Relaxed structures: NaTa0.5Sb0.5O3/PbTiO3 on CaZr0.5Ge0.5O3(001)

Each layer is strained to the substrate's lattice, and an alloy is one ordered cell. In a superlattice, the layers' middles were held while the interfaces relaxed.

Bulk NaTa0.5Sb0.5O3, strained in its (001) plane, started from a⁻a⁻c⁺ tilts (NaTa0.5Sb0.5O3), relaxed in r2SCAN:
{"group": "P2_1/c", "cell": {"a": 5.471, "b": 5.471, "c": 9.468, "beta": 125.29}, "sites": [["Na", "4e", 0.2545, 0.026, 0.7503], ["O", "4e", 0.1783, 0.0144, 0.2504], ["O", "4e", 0.2491, 0.712, 0.0371], ["O", "4e", 0.3252, 0.2122, 0.0364], ["Sb", "2d", 0.5, 0, 0.5], ["Ta", "2a", 0, 0, 0]]}

Bulk NaTa0.5Sb0.5O3, strained in its (001) plane, started from a⁻a⁻c⁻ tilts (NaTa0.5Sb0.5O3), relaxed in r2SCAN:
{"group": "P-1", "cell": {"a": 5.464, "b": 5.464, "c": 5.471, "alpha": 60.32, "beta": 60.32, "gamma": 60.09}, "sites": [["Na", "2i", 0.2481, 0.2522, 0.2495], ["O", "2i", 0.1845, 0.3162, 0.7499], ["O", "2i", 0.2461, 0.8196, 0.2549], ["O", "2i", 0.3202, 0.7448, 0.7547], ["Sb", "1h", 0.5, 0.5, 0.5], ["Ta", "1a", 0, 0, 0]]}

A superlattice of the two layers (11 Na, 72 O, 13 Pb, 5 Sb, 6 Ta and 13 Ti atoms), relaxed in r2SCAN:
120
Lattice="5.471 0 0 0 5.471 0 -0.002 -0.0032 47.2553" pbc="T T T"
Ta 5.462 5.418 0.04
O 3.935 1.222 0.143
Ti 2.687 2.674 0.092
O 4.269 3.932 0.159
Na 5.445 2.6 1.892
O 2.419 2.783 1.935
Na 2.74 5.331 1.885
O 0.347 0.08 1.954
O 3.873 1.132 3.596
O 4.327 3.877 3.592
Ta 2.736 2.728 3.873
Sb 5.46 5.466 3.882
O 1.144 1.574 4.146
O 1.575 4.308 4.139
Na 2.709 0.14 5.798
O 3.131 2.655 5.808
Na 0.02 2.875 5.798
O 5.071 5.383 5.801
O 1.159 1.576 7.441
O 1.58 4.31 7.447
Ta -0.001 0 7.728
Sb 2.735 2.736 7.728
O 3.89 1.161 8.009
O 4.311 3.895 8.015
O 0.394 0.079 9.663
Na 5.447 2.593 9.663
O 2.34 2.814 9.658
Na 2.758 5.329 9.658
O 3.894 1.16 11.305
O 4.315 3.897 11.311
Sb 5.47 0 11.592
Ta 2.734 2.736 11.592
O 1.154 1.574 11.874
O 1.575 4.311 11.879
Na 2.711 0.142 13.527
O 3.129 2.657 13.527
Na 0.022 2.878 13.522
O 5.075 5.392 13.522
O 1.151 1.577 15.164
O 1.582 4.314 15.199
Ta 5.461 0.004 15.452
Sb 2.735 2.732 15.45
O 3.873 1.145 15.71
O 4.318 3.883 15.737
O 0.34 0.111 17.391
Na 5.465 2.616 17.393
O 2.373 2.768 17.376
Na 2.735 5.34 17.373
O 3.861 1.134 19.111
O 4.314 3.892 19.078
Sb -0.001 0.005 19.325
Ta 2.724 2.739 19.323
O 1.592 4.339 19.461
O 1.112 1.614 19.581
O 2.959 2.74 21.28
O 5.248 5.371 21.281
Pb 2.764 0.07 21.475
Na 0.022 2.833 21.474
O 1.263 1.428 23.15
O 1.399 4.133 23.224
Ti 0.042 0.071 23.282
Ti 2.792 2.81 23.275
O 3.98 1.249 23.355
O 4.143 4.023 23.382
Pb 0.096 2.859 25.248
Pb 2.83 0.122 25.296
O 2.622 2.664 25.276
O 0.046 5.447 25.263
O 4.154 1.404 27.237
O 3.998 4.162 27.232
Ti 0.05 0.059 27.269
O 1.45 1.241 27.317
Ti 2.767 2.796 27.262
O 1.231 3.957 27.285
Pb 2.79 0.065 29.267
O 2.734 2.711 29.264
Pb 0.041 2.801 29.258
O 5.428 5.432 29.264
Ti 5.469 -0.001 31.254
O 3.967 1.232 31.256
O 1.231 1.501 31.251
Ti 2.734 2.734 31.254
O 4.236 3.967 31.256
O 1.5 4.237 31.251
O 0.002 -0.002 33.254
Pb 2.733 -0.002 33.254
Pb -0.001 2.734 33.254
O 2.73 2.734 33.254
Ti -0.002 -0.002 35.254
O 1.5 1.231 35.256
O 4.236 1.501 35.252
Ti 2.734 2.734 35.254
O 1.231 3.967 35.256
O 3.967 4.236 35.252
Pb 2.734 -0.002 37.254
O 5.465 -0.002 37.254
O 2.737 2.733 37.254
Pb 5.469 2.733 37.254
O 1.225 1.537 39.225
O 1.507 4.28 39.222
Ti 0.001 5.414 39.225
O 3.996 1.289 39.275
Ti 2.721 2.676 39.271
O 4.219 4.028 39.269
O 0.068 0.059 41.247
Pb 5.463 2.608 41.235
O 2.676 2.807 41.228
Pb 2.712 5.33 41.235
O 4.193 1.487 43.178
O 4.03 4.222 43.17
Ti 5.451 5.405 43.193
O 1.406 1.366 43.305
Ti 2.737 2.664 43.298
O 1.33 4.111 43.303
Pb 5.444 2.645 45.194
O 2.879 2.795 45.215
Pb 2.713 5.361 45.198
O 5.337 0.033 45.264
O 1.202 1.559 47.077
O 1.566 4.281 47.092
